Relaxed structures from a DFT study of the I2 stacking fault on (0001) in a random wurtzite Ga0.5Al0.5N alloy

They can include metastable forms and reference structures, such as a clean host or a free molecule. Learned potentials proposed many of the starting structures, and made any amorphous part.

The alloy (36 Al, 36 Ga and 72 N atoms), relaxed in r2SCAN:
144
Lattice="9.4313 -5.4452 0 0 10.8903 0 0 1.8151 15.2951" pbc="T T T"
Ga 6.28 -1.803 0.322
Al 1.579 0.913 0.296
Al 4.695 0.913 0.303
Ga 7.859 0.9 0.297
Al 0.007 3.608 0.293
Al 3.141 3.609 0.297
Al 6.285 3.629 0.31
Ga 1.578 6.35 0.314
Ga 4.705 6.355 0.324
Ga 7.878 6.353 0.32
Ga 0.012 9.087 0.305
Al 3.138 9.098 0.318
N 1.526 0.882 2.198
N 4.71 0.856 2.197
N 7.876 0.897 2.233
N -0.001 3.574 2.189
N 3.149 3.618 2.187
N 6.332 3.652 2.205
N 3.132 9.084 2.226
N 6.245 -1.834 2.271
N 1.615 6.378 2.254
N 4.71 6.408 2.272
N 7.857 6.361 2.28
N 0.007 9.122 2.261
Ga 3.131 1.793 2.846
Ga 4.72 4.547 2.846
Al 7.866 4.551 2.843
Al 1.579 9.993 2.843
Al 4.695 -0.917 2.853
Ga 7.865 -0.933 2.866
Al 0.005 1.804 2.853
Ga 6.281 1.807 2.853
Ga 1.568 4.53 2.855
Ga 0.012 7.273 2.881
Al 3.146 7.291 2.863
Al 6.288 7.263 2.852
N 7.867 4.536 4.731
N 6.287 7.27 4.734
N 1.609 10.014 4.744
N 4.672 -0.892 4.759
N 7.901 -0.898 4.811
N 0.054 1.846 4.762
N 3.145 1.771 4.795
N 6.286 1.752 4.808
N 4.705 4.535 4.788
N 1.539 4.558 4.805
N 0.001 7.219 4.831
N 3.094 7.295 4.761
Ga 6.28 -1.8 5.402
Al 1.576 0.903 5.392
Al 4.704 0.892 5.396
Al 7.865 0.891 5.409
Al 0.008 3.633 5.409
Ga 3.125 3.613 5.418
Ga 6.296 3.612 5.398
Al 1.58 6.351 5.406
Ga 4.7 6.377 5.405
Ga 7.872 6.368 5.391
Ga 0.021 9.081 5.394
Al 3.132 9.086 5.386
N 1.595 0.881 7.297
N 4.667 0.919 7.292
N 7.865 0.86 7.302
N 6.292 3.627 7.333
N 0.001 3.674 7.308
N 1.631 6.319 7.308
N 7.825 6.387 7.34
N 0.044 9.098 7.338
N 3.106 9.052 7.291
N 6.312 -1.826 7.352
N 3.103 3.599 7.364
N 4.717 6.409 7.357
Al 7.862 -0.918 7.941
Al 3.124 1.802 7.94
Ga 6.282 1.79 7.946
Al 1.567 4.534 7.937
Ga 4.702 4.549 7.947
Ga 0.022 7.244 7.935
Al 3.139 7.271 7.938
Al 1.59 9.987 7.937
Ga 4.699 -0.913 7.955
Ga 0.014 1.831 7.953
Ga 7.873 4.547 7.958
Al 6.282 7.279 7.959
N 7.811 -0.935 9.848
N 3.092 1.784 9.846
N 1.567 4.489 9.838
N 3.146 7.311 9.849
N 1.617 9.966 9.845
N 4.706 -0.898 9.924
N 6.285 1.762 9.897
N 0.002 1.862 9.911
N 4.721 4.543 9.885
N 7.875 4.539 9.898
N 0.05 7.266 9.886
N 6.286 7.32 9.861
Al 7.857 -2.717 10.501
Al 3.139 0.003 10.489
Al 6.282 -0.022 10.502
Ga 9.417 -0.026 10.497
Al 1.577 2.719 10.511
Ga 4.693 2.707 10.502
Ga 7.869 2.704 10.523
Ga 3.126 5.459 10.494
Ga 6.295 5.477 10.511
Al 1.587 8.18 10.488
Al 4.71 8.18 10.484
Ga 0.034 10.9 10.523
N 7.912 -2.755 12.407
N 3.097 0.039 12.382
N 6.321 0.024 12.399
N 1.575 2.724 12.427
N 3.131 5.404 12.447
N 1.529 8.184 12.386
N 4.709 8.167 12.377
N 9.385 -0.044 12.454
N 7.897 2.695 12.481
N 4.673 2.756 12.451
N 6.338 5.475 12.455
N 0.015 10.893 12.492
Ga 6.308 -1.822 13.034
Ga 3.129 9.094 13.035
Al 1.573 0.926 13.062
Ga 4.707 0.909 13.053
Al 7.862 0.894 13.063
Al 0.01 3.61 13.053
Al 3.12 3.623 13.076
Ga 6.291 3.633 13.074
Ga 4.715 6.35 13.069
Ga 1.547 6.35 13.058
Al 7.884 6.358 13.065
Al 0.003 9.083 13.055
N 0.007 9.078 14.939
N 6.29 -1.817 14.974
N 1.614 0.941 14.963
N 4.679 0.932 15.005
N 7.895 0.874 14.954
N 0.043 3.635 14.953
N 3.138 3.628 14.981
N 6.243 3.646 15.024
N 1.575 6.313 15.011
N 4.706 6.316 15.022
N 7.825 6.336 14.957
N 3.144 9.132 14.981

The alloy (36 Al, 36 Ga and 72 N atoms), relaxed in r2SCAN:
144
Lattice="9.4313 -5.4452 0 0 10.8903 0 1.5719 -0.9075 15.2949" pbc="T T T"
Ga 7.879 -4.538 0.32
Al 3.137 -1.793 0.319
Ga 6.281 -1.802 0.322
Al 9.439 -1.836 0.294
Al 1.579 0.911 0.296
Al 4.696 0.912 0.304
Ga 7.859 0.9 0.298
Al 3.142 3.608 0.296
Al 6.286 3.628 0.309
Ga 9.443 3.642 0.305
Ga 1.575 6.35 0.315
Ga 4.706 6.355 0.323
N 9.43 -1.87 2.189
N 3.131 -1.805 2.227
N 1.526 0.882 2.198
N 4.711 0.856 2.199
N 7.877 0.896 2.234
N 3.149 3.618 2.187
N 6.332 3.652 2.204
N 7.857 -4.529 2.28
N 6.245 -1.832 2.271
N 9.437 3.677 2.26
N 1.613 6.378 2.254
N 4.71 6.409 2.27
Al 1.578 -0.897 2.844
Ga 3.131 1.793 2.846
Ga 4.72 4.547 2.845
Al 7.866 4.55 2.843
Al 6.288 -3.627 2.85
Al 9.436 -3.641 2.852
Al 4.695 -0.918 2.854
Ga 7.865 -0.933 2.868
Ga 6.282 1.808 2.853
Ga 9.443 1.829 2.882
Ga 1.569 4.53 2.855
Al 3.146 7.291 2.862
N 6.285 -3.62 4.731
N 1.607 -0.876 4.745
N 7.866 4.536 4.73
N 9.486 -3.599 4.761
N 4.671 -0.895 4.762
N 7.902 -0.9 4.814
N 3.146 1.772 4.796
N 6.287 1.755 4.809
N 9.431 1.776 4.832
N 4.705 4.535 4.786
N 1.541 4.558 4.806
N 3.094 7.295 4.76
Ga 7.869 -4.522 5.387
Al 3.127 -1.806 5.388
Ga 6.28 -1.803 5.406
Al 9.443 -1.814 5.41
Al 1.577 0.904 5.392
Al 4.706 0.89 5.392
Al 7.865 0.891 5.406
Ga 3.129 3.613 5.421
Ga 6.295 3.617 5.401
Ga 9.449 3.639 5.4
Al 1.58 6.353 5.403
Ga 4.7 6.376 5.405
N 7.819 -4.5 7.33
N 9.443 -1.775 7.311
N 1.598 0.886 7.296
N 4.672 0.914 7.286
N 7.864 0.858 7.297
N 6.29 3.637 7.338
N 9.467 3.659 7.347
N 1.627 6.324 7.302
N 3.093 9.049 7.294
N 6.313 -1.829 7.359
N 3.11 3.599 7.37
N 4.716 6.408 7.355
Ga 9.44 -3.622 7.947
Al 1.585 -0.895 7.944
Ga 4.691 -0.919 7.946
Al 7.87 -0.92 7.934
Al 3.134 1.797 7.935
Ga 6.284 1.794 7.933
Ga 9.449 1.801 7.929
Al 1.576 4.54 7.935
Al 3.138 7.266 7.937
Al 6.279 -3.616 7.967
Ga 4.701 4.553 7.969
Ga 7.867 4.559 7.972
N 7.861 -0.96 9.837
N 3.144 1.759 9.836
N 1.62 4.549 9.835
N 3.181 7.242 9.845
N 9.389 -3.654 9.903
N 6.281 -3.623 9.88
N 1.574 -0.857 9.854
N 4.662 -0.939 9.902
N 6.293 1.81 9.874
N 9.444 1.813 9.877
N 4.721 4.584 9.924
N 7.862 4.599 9.923
Al 9.445 -5.442 10.512
Al 7.846 -2.734 10.493
Al 3.137 -0.006 10.514
Ga 6.278 -0.023 10.499
Ga 9.439 -0.023 10.503
Ga 1.57 2.711 10.494
Ga 4.704 2.722 10.504
Ga 7.867 2.743 10.51
Al 3.144 5.457 10.492
Al 6.287 5.47 10.503
Ga 1.598 8.184 10.507
Al 4.712 8.157 10.488
N 9.491 -5.476 12.415
N 4.668 -2.69 12.382
N 7.889 -2.692 12.392
N 3.142 0.001 12.428
N 6.249 0.031 12.449
N 3.093 5.462 12.39
N 6.283 5.453 12.392
N 9.467 -0.028 12.464
N 1.531 2.685 12.452
N 4.705 2.676 12.455
N 7.91 2.748 12.455
N 1.582 8.174 12.479
Ga 7.885 -4.538 13.035
Al 1.569 6.363 13.048
Ga 4.696 6.37 13.041
Al 3.142 -1.799 13.058
Ga 6.276 -1.815 13.055
Al 9.435 -1.826 13.057
Al 1.585 0.893 13.057
Al 4.694 0.895 13.076
Ga 7.864 0.908 13.073
Ga 3.123 3.629 13.061
Ga 6.289 3.628 13.07
Al 9.455 3.635 13.065
N 9.467 -1.848 14.95
N 1.576 6.356 14.934
N 7.864 -4.537 14.975
N 3.185 -1.783 14.959
N 6.25 -1.792 15.006
N 1.617 0.914 14.955
N 4.711 0.902 14.982
N 7.816 0.921 15.024
N 3.149 3.591 15.014
N 6.28 3.593 15.022
N 9.397 3.613 14.956
N 4.714 6.408 14.985

The alloy (36 Al, 36 Ga and 72 N atoms), relaxed in r2SCAN:
144
Lattice="9.4313 -5.4452 0 0 10.8903 0 -1.5719 -0.9075 15.2952" pbc="T T T"
Ga 7.877 -4.538 0.32
Al 3.138 -1.793 0.319
Ga 6.28 -1.803 0.322
Al 1.58 0.912 0.297
Al 4.696 0.913 0.304
Ga 7.858 0.899 0.297
Al 0.007 3.608 0.293
Al 3.142 3.609 0.296
Al 6.284 3.629 0.31
Ga 1.577 6.348 0.314
Ga 4.703 6.356 0.323
Ga 0.01 9.086 0.304
N 3.133 -1.806 2.226
N 1.527 0.882 2.199
N 4.711 0.856 2.199
N 7.876 0.896 2.234
N -0.001 3.574 2.189
N 3.149 3.619 2.187
N 6.331 3.652 2.204
N 7.857 -4.529 2.28
N 6.245 -1.833 2.272
N 1.614 6.378 2.253
N 4.709 6.409 2.271
N 0.006 9.122 2.26
Al 1.579 -0.898 2.843
Ga 3.132 1.794 2.847
Ga 4.721 4.548 2.846
Al 7.865 4.55 2.843
Al 6.288 -3.628 2.851
Al 4.696 -0.918 2.855
Ga 7.865 -0.933 2.868
Al 0.005 1.804 2.852
Ga 6.282 1.809 2.853
Ga 1.569 4.53 2.854
Ga 0.012 7.274 2.88
Al 3.145 7.292 2.862
N 6.285 -3.621 4.732
N 1.607 -0.878 4.744
N 7.864 4.535 4.73
N 4.674 -0.895 4.763
N 7.904 -0.9 4.814
N 0.055 1.844 4.762
N 3.147 1.773 4.797
N 6.288 1.756 4.808
N 4.705 4.536 4.787
N 1.54 4.56 4.804
N 0 7.22 4.829
N 3.092 7.297 4.759
Ga 7.87 -4.525 5.388
Al 3.128 -1.806 5.388
Ga 6.284 -1.804 5.405
Al 1.579 0.901 5.39
Al 4.709 0.891 5.391
Al 7.866 0.892 5.406
Al 0.014 3.63 5.409
Ga 3.127 3.618 5.42
Ga 6.294 3.617 5.404
Al 1.579 6.354 5.405
Ga 4.697 6.378 5.404
Ga 0.016 9.081 5.397
N 7.822 -4.505 7.334
N 3.098 -1.838 7.294
N 1.605 0.879 7.293
N 4.677 0.914 7.286
N 7.866 0.861 7.297
N 6.286 3.636 7.341
N 0.016 3.666 7.309
N 1.626 6.328 7.304
N 0.03 9.098 7.343
N 6.324 -1.833 7.359
N 3.105 3.609 7.369
N 4.707 6.413 7.352
Al 1.578 -0.903 7.938
Ga 4.702 -0.921 7.939
Al 7.878 -0.919 7.932
Ga 0.016 1.817 7.941
Al 3.138 1.805 7.919
Ga 6.286 1.793 7.939
Al 1.57 4.546 7.943
Ga 0.016 7.244 7.944
Al 3.133 7.273 7.945
Al 6.276 -3.623 7.959
Ga 4.699 4.56 7.967
Ga 7.866 4.554 7.978
N 1.524 -0.931 9.844
N 7.911 -0.903 9.833
N 3.15 1.814 9.813
N 6.237 -3.657 9.861
N 4.71 -0.958 9.891
N 0.005 1.763 9.891
N 6.299 1.809 9.883
N 1.574 4.587 9.853
N 4.712 4.6 9.921
N 7.857 4.583 9.93
N 0.039 7.237 9.902
N 3.131 7.274 9.865
Al 4.7 -2.743 10.493
Ga 7.845 -2.74 10.496
Al 0.007 -0.013 10.525
Ga 3.124 -0.006 10.494
Ga 6.302 -0.026 10.511
Ga 1.576 2.734 10.491
Ga 4.716 2.741 10.5
Ga 7.881 2.728 10.533
Al 0.009 5.442 10.492
Al 3.131 5.472 10.484
Al 6.288 5.455 10.522
Al 1.574 8.173 10.483
N 4.746 -2.696 12.392
N 0.007 -0.001 12.437
N 3.103 0.038 12.443
N 1.57 2.681 12.445
N 4.765 2.748 12.447
N 6.341 5.417 12.423
N -0.047 5.455 12.39
N 3.134 5.455 12.377
N 1.528 8.209 12.379
N 7.814 -2.764 12.454
N 6.327 -0.031 12.471
N 7.87 2.724 12.5
Ga 1.552 6.374 13.035
Ga 4.734 6.351 13.036
Al 7.873 -4.556 13.058
Ga 3.135 -1.809 13.051
Al 6.29 -1.829 13.06
Al 1.553 0.902 13.077
Ga 4.722 0.91 13.07
Al 7.86 0.912 13.055
Ga -0.02 3.623 13.058
Ga 3.147 3.633 13.066
Al 6.308 3.635 13.067
Al 0.001 9.09 13.065
N 7.865 0.908 14.939
N 0.041 -1.783 14.964
N 3.107 -1.789 15.004
N 6.322 -1.85 14.952
N -1.528 0.912 14.957
N 1.567 0.905 14.982
N 4.671 0.922 15.022
N 0.005 3.588 15.011
N 3.135 3.595 15.02
N 6.25 3.612 14.958
N 1.569 6.409 14.981
N 4.717 6.352 14.975

The alloy (36 Al, 36 Ga and 72 N atoms), relaxed in r2SCAN:
144
Lattice="9.4313 -5.4452 0 0 10.8903 0 1.5719 0.9075 15.2949" pbc="T T T"
Ga 6.286 -1.798 0.316
Al 9.446 -1.839 0.301
Al 1.579 0.908 0.305
Al 4.697 0.913 0.317
Ga 7.862 0.901 0.295
Al 3.144 3.607 0.304
Al 6.281 3.629 0.314
Ga 9.434 3.638 0.298
Ga 1.579 6.348 0.302
Ga 4.703 6.357 0.318
Ga 7.875 6.351 0.315
Al 3.134 9.1 0.322
N 9.434 -1.871 2.193
N 1.527 0.88 2.203
N 4.712 0.857 2.207
N 7.878 0.897 2.232
N 3.15 3.619 2.192
N 6.331 3.653 2.206
N 1.614 6.379 2.246
N 3.131 9.085 2.228
N 6.248 -1.831 2.269
N 9.435 3.676 2.255
N 4.71 6.409 2.268
N 7.857 6.36 2.277
Ga 3.132 1.794 2.85
Ga 4.721 4.551 2.848
Al 7.866 4.551 2.842
Al 6.288 7.263 2.847
Al 1.577 9.991 2.843
Al 9.435 -3.642 2.852
Al 4.697 -0.919 2.854
Ga 7.866 -0.932 2.868
Ga 6.284 1.808 2.855
Ga 9.444 1.829 2.878
Ga 1.57 4.533 2.856
Al 3.146 7.291 2.859
N 7.867 4.535 4.73
N 6.285 7.268 4.73
N 1.608 10.012 4.744
N 9.485 -3.6 4.76
N 4.673 -0.895 4.762
N 7.903 -0.899 4.814
N 3.146 1.773 4.798
N 6.287 1.754 4.809
N 9.431 1.775 4.829
N 4.704 4.537 4.789
N 1.54 4.56 4.806
N 3.094 7.295 4.757
Ga 6.282 -1.805 5.403
Al 9.443 -1.815 5.411
Al 1.577 0.902 5.389
Al 4.706 0.889 5.395
Al 7.866 0.892 5.408
Ga 3.126 3.615 5.42
Ga 6.295 3.615 5.399
Ga 9.451 3.637 5.398
Al 1.58 6.355 5.404
Ga 4.699 6.379 5.407
Ga 7.871 6.367 5.387
Al 3.13 9.083 5.386
N 9.442 -1.777 7.313
N 1.599 0.881 7.289
N 4.668 0.913 7.291
N 7.864 0.861 7.299
N 6.286 3.632 7.333
N 9.471 3.657 7.345
N 1.629 6.329 7.301
N 7.825 6.386 7.332
N 3.102 9.048 7.292
N 6.318 -1.835 7.354
N 3.102 3.602 7.369
N 4.714 6.411 7.361
Ga 4.7 -0.922 7.946
Al 7.869 -0.92 7.933
Al 3.127 1.801 7.934
Ga 6.279 1.792 7.941
Ga 9.45 1.802 7.937
Al 1.57 4.548 7.938
Al 3.136 7.271 7.949
Al 1.591 9.993 7.94
Ga 9.447 -3.625 7.95
Ga 7.866 4.55 7.964
Ga 4.698 4.551 7.959
Al 6.285 7.269 7.964
N 7.828 -0.941 9.828
N 3.095 1.79 9.83
N 1.569 4.591 9.834
N 1.62 10.01 9.84
N 9.436 -3.674 9.904
N 4.71 -0.961 9.898
N 6.28 1.804 9.881
N 9.471 1.801 9.882
N 4.706 4.588 9.898
N 7.861 4.576 9.904
N 3.142 7.274 9.863
N 6.292 7.256 9.869
Al 6.288 -1.83 10.461
Ga 9.44 -1.813 10.492
Al 1.57 0.896 10.499
Ga 4.687 0.89 10.508
Ga 7.872 0.887 10.5
Ga 3.13 3.624 10.492
Ga 6.277 3.635 10.514
Ga 9.454 3.644 10.499
Al 1.593 6.364 10.485
Al 4.713 6.383 10.471
Al 7.852 6.364 10.491
Al 3.133 9.072 10.482
N 6.297 -1.808 12.355
N 9.494 -1.791 12.448
N 1.566 0.907 12.419
N 3.141 3.576 12.449
N 7.897 6.33 12.388
N 1.546 6.383 12.393
N 4.71 6.363 12.37
N 3.091 9.113 12.389
N 4.663 0.924 12.46
N 7.907 0.878 12.452
N 6.24 3.592 12.457
N 9.465 3.657 12.456
Ga 7.878 -2.718 13.028
Al 9.464 -0.002 13.05
Ga 3.135 5.436 13.04
Al 9.44 5.452 13.041
Al 1.574 8.174 13.027
Ga 4.7 8.196 13.022
Al 3.12 0.004 13.05
Ga 6.277 0.005 13.056
Al 1.581 2.702 13.054
Al 4.697 2.708 13.08
Ga 7.866 2.724 13.069
Ga 6.288 5.445 13.051
N 9.483 -0.031 14.946
N 9.387 5.426 14.94
N 1.578 8.168 14.918
N 7.859 -2.72 14.972
N 3.175 0.028 14.956
N 6.249 0.029 15.012
N 1.617 2.726 14.956
N 4.711 2.717 14.989
N 7.814 2.738 15.025
N 3.154 5.398 15.001
N 6.277 5.408 15.012
N 4.714 8.23 14.974

The alloy (36 Al, 36 Ga and 72 N atoms), relaxed in r2SCAN:
144
Lattice="9.4313 -5.4452 0 0 10.8903 0 -1.5719 0.9075 15.295" pbc="T T T"
Ga 7.876 -4.535 0.312
Al 3.133 -1.791 0.323
Ga 6.281 -1.8 0.313
Al 1.578 0.914 0.302
Al 4.695 0.911 0.314
Ga 7.859 0.898 0.296
Al 0.014 3.61 0.303
Al 3.149 3.604 0.302
Al 6.285 3.627 0.314
Ga 1.58 6.347 0.312
Ga 4.709 6.352 0.316
Ga 0.006 9.089 0.301
N 3.13 -1.805 2.228
N 1.526 0.883 2.202
N 4.71 0.856 2.205
N 7.876 0.896 2.233
N 0 3.576 2.194
N 3.152 3.617 2.19
N 6.332 3.653 2.206
N 7.856 -4.529 2.274
N 6.245 -1.832 2.266
N 1.614 6.378 2.253
N 4.711 6.407 2.266
N 0.005 9.123 2.257
Al 6.288 -3.627 2.846
Al 1.578 -0.898 2.844
Ga 4.721 4.55 2.848
Al 7.866 4.552 2.841
Al 4.696 -0.919 2.854
Ga 7.863 -0.933 2.867
Al 0.003 1.804 2.852
Ga 3.132 1.793 2.851
Ga 6.282 1.808 2.855
Ga 1.57 4.531 2.857
Ga 0.011 7.274 2.878
Al 3.147 7.29 2.86
N 6.285 -3.622 4.728
N 1.608 -0.878 4.745
N 7.867 4.536 4.729
N 4.673 -0.895 4.762
N 7.903 -0.899 4.813
N 0.054 1.845 4.76
N 3.146 1.772 4.799
N 6.286 1.754 4.809
N 4.704 4.537 4.789
N 1.54 4.559 4.807
N 0 7.221 4.829
N 3.096 7.295 4.759
Ga 7.87 -4.522 5.385
Al 3.13 -1.807 5.387
Ga 6.283 -1.805 5.402
Al 1.577 0.902 5.391
Al 4.706 0.889 5.396
Al 7.866 0.892 5.407
Al 0.01 3.63 5.41
Ga 3.126 3.614 5.422
Ga 6.295 3.616 5.397
Al 1.58 6.355 5.403
Ga 4.701 6.378 5.407
Ga 0.019 9.082 5.398
N 7.823 -4.502 7.328
N 1.599 0.881 7.292
N 4.67 0.913 7.292
N 7.863 0.863 7.299
N 6.287 3.635 7.331
N 0.007 3.667 7.311
N 1.627 6.327 7.302
N 3.103 9.047 7.294
N 0.039 9.103 7.346
N 6.32 -1.835 7.353
N 3.101 3.601 7.371
N 4.717 6.409 7.361
Al 1.591 -0.9 7.94
Ga 4.705 -0.923 7.945
Al 7.868 -0.917 7.935
Ga 0.011 1.819 7.949
Al 3.128 1.798 7.936
Ga 6.28 1.798 7.938
Al 1.565 4.544 7.936
Ga 0.017 7.248 7.938
Al 3.138 7.266 7.945
Al 6.286 -3.619 7.969
Ga 4.699 4.55 7.96
Ga 7.865 4.556 7.963
N 1.622 -0.886 9.843
N 7.827 -0.932 9.831
N 3.101 1.782 9.835
N 1.557 4.583 9.831
N 6.292 -3.629 9.875
N 4.72 -0.965 9.896
N -0.002 1.767 9.899
N 6.28 1.819 9.876
N 4.704 4.582 9.9
N 7.862 4.591 9.9
N 0.039 7.249 9.887
N 3.146 7.264 9.856
Al 7.847 -4.518 10.514
Al 6.297 -1.827 10.481
Al 1.566 0.895 10.489
Ga 4.701 0.885 10.502
Ga 7.866 0.898 10.503
Ga -0.002 3.624 10.495
Ga 3.121 3.621 10.484
Ga 6.285 3.648 10.519
Al 1.593 6.358 10.472
Al 4.716 6.376 10.475
Ga 0.017 9.095 10.499
Al 3.142 9.063 10.462
N 7.849 -4.527 12.429
N 3.144 -1.814 12.356
N 6.351 -1.791 12.389
N 1.522 0.924 12.394
N 3.094 3.587 12.435
N 4.757 6.33 12.375
N 1.573 6.354 12.37
N 4.754 0.878 12.453
N 7.83 0.937 12.458
N 0 3.585 12.451
N 6.317 3.655 12.47
N -0.045 9.116 12.454
Ga 4.739 -2.717 13.013
Al 7.863 -2.73 13.048
Al -0.017 0.023 13.049
Ga 3.122 0.004 13.047
Al 6.307 -0.014 13.049
Ga 3.153 5.437 13.044
Al 6.296 5.455 13.045
Ga 1.562 8.183 13.038
Al 1.554 2.7 13.064
Ga 4.716 2.721 13.07
Al 7.858 2.733 13.05
Ga -0.001 5.436 13.056
N 6.333 -0.037 14.946
N 7.866 2.725 14.937
N 6.245 5.429 14.943
N 4.718 -2.719 14.96
N 0.036 0.037 14.956
N 3.1 0.028 15.004
N -1.528 2.734 14.951
N 1.57 2.714 14.977
N 4.669 2.736 15.026
N 0.015 5.398 15.013
N 3.139 5.404 15.007
N 1.575 8.225 14.986

The alloy (36 Al, 36 Ga and 72 N atoms), relaxed in r2SCAN:
144
Lattice="9.4313 -5.4452 0 0 10.8903 0 0 -1.8151 15.2949" pbc="T T T"
Ga 7.876 -4.536 0.314
Al 3.14 -1.789 0.321
Ga 6.28 -1.794 0.314
Al 1.577 0.912 0.299
Al 4.694 0.915 0.307
Ga 7.862 0.904 0.29
Al 0.007 3.611 0.304
Al 3.141 3.602 0.307
Al 6.284 3.624 0.32
Ga 1.582 6.346 0.304
Ga 4.707 6.354 0.321
Ga 0.012 9.087 0.306
N 9.429 -1.87 2.194
N 3.134 -1.805 2.227
N 1.526 0.881 2.199
N 4.71 0.856 2.2
N 7.877 0.897 2.228
N 3.148 3.615 2.195
N 6.332 3.649 2.211
N 1.615 6.376 2.248
N 7.857 -4.53 2.277
N 6.245 -1.831 2.267
N 4.711 6.407 2.27
N 0.008 9.121 2.26
Al 6.288 -3.627 2.846
Al 1.58 -0.899 2.843
Ga 4.72 4.548 2.848
Al 7.867 4.55 2.841
Al 4.696 -0.918 2.855
Ga 7.863 -0.931 2.867
Al 0.003 1.803 2.852
Ga 3.131 1.791 2.851
Ga 6.283 1.805 2.855
Ga 1.568 4.531 2.857
Ga 0.013 7.272 2.877
Al 3.147 7.29 2.858
N 6.286 -3.621 4.729
N 1.609 -0.878 4.744
N 7.867 4.536 4.729
N 4.673 -0.894 4.761
N 7.902 -0.898 4.813
N 0.055 1.846 4.761
N 3.147 1.772 4.8
N 6.286 1.753 4.81
N 4.704 4.537 4.791
N 1.539 4.56 4.807
N 0 7.22 4.828
N 3.095 7.295 4.757
Ga 7.871 -4.523 5.386
Al 3.13 -1.807 5.387
Ga 6.282 -1.804 5.402
Al 1.577 0.901 5.39
Al 4.706 0.888 5.397
Al 7.866 0.892 5.407
Al 0.01 3.631 5.411
Ga 3.125 3.615 5.421
Ga 6.296 3.615 5.398
Al 1.58 6.355 5.403
Ga 4.7 6.379 5.406
Ga 0.02 9.082 5.396
N 7.827 -4.503 7.331
N 3.103 -1.843 7.292
N 1.599 0.88 7.291
N 4.668 0.91 7.294
N 7.863 0.862 7.299
N 6.29 3.633 7.333
N 0.007 3.67 7.313
N 1.627 6.329 7.301
N 0.04 9.102 7.342
N 6.318 -1.835 7.353
N 3.101 3.603 7.371
N 4.715 6.411 7.361
Al 1.591 -0.902 7.94
Ga 4.701 -0.927 7.95
Al 7.865 -0.917 7.935
Ga 0.017 1.822 7.949
Al 3.127 1.8 7.934
Ga 6.279 1.793 7.94
Al 1.566 4.549 7.938
Ga 0.017 7.249 7.936
Al 3.135 7.269 7.947
Al 6.288 -3.62 7.965
Ga 4.702 4.551 7.956
Ga 7.87 4.553 7.966
N 1.619 -0.889 9.841
N 7.818 -0.932 9.829
N 3.097 1.791 9.83
N 1.559 4.593 9.835
N 6.298 -3.634 9.869
N 4.712 -0.972 9.903
N 0.011 1.777 9.901
N 6.274 1.807 9.879
N 4.713 4.586 9.896
N 7.87 4.586 9.906
N 0.036 7.25 9.881
N 3.141 7.269 9.86
Al 7.862 -4.517 10.5
Al 3.133 -1.827 10.487
Al 6.291 -1.835 10.479
Ga 9.427 -1.809 10.493
Al 1.573 0.889 10.488
Ga 4.686 0.882 10.5
Ga 7.866 0.896 10.503
Ga 3.128 3.631 10.476
Ga 6.288 3.638 10.51
Al 1.588 6.367 10.484
Al 4.717 6.383 10.462
Ga 0.022 9.088 10.515
N 7.916 -4.509 12.402
N 3.09 -1.799 12.393
N 6.334 -1.84 12.385
N 1.568 0.852 12.394
N 4.663 0.867 12.446
N 3.135 3.627 12.426
N 1.531 6.391 12.39
N 4.721 6.364 12.356
N 9.4 -1.781 12.451
N 7.894 0.93 12.457
N 6.328 3.599 12.454
N 9.428 3.633 12.484
Ga 4.705 -2.705 13.032
Al 7.872 -2.726 13.042
Al 0.005 -0.002 13.047
Al 0.009 5.461 13.036
Ga 3.133 5.471 13.031
Ga 6.307 5.458 13.029
Al 3.114 -0.022 13.057
Ga 6.291 -0.007 13.055
Ga 1.554 2.697 13.052
Ga 4.716 2.707 13.073
Al 7.875 2.719 13.066
Al 1.565 8.175 13.051
N 7.901 -2.752 14.94
N 0.012 5.451 14.925
N 1.613 -2.691 14.957
N 4.677 -2.687 14.992
N 0.044 0.015 14.951
N 3.135 -0.007 14.971
N 6.241 0.013 15.014
N 1.579 2.67 15.011
N 4.706 2.678 15.03
N 7.82 2.699 14.96
N 3.147 5.508 14.981
N 6.289 5.453 14.973
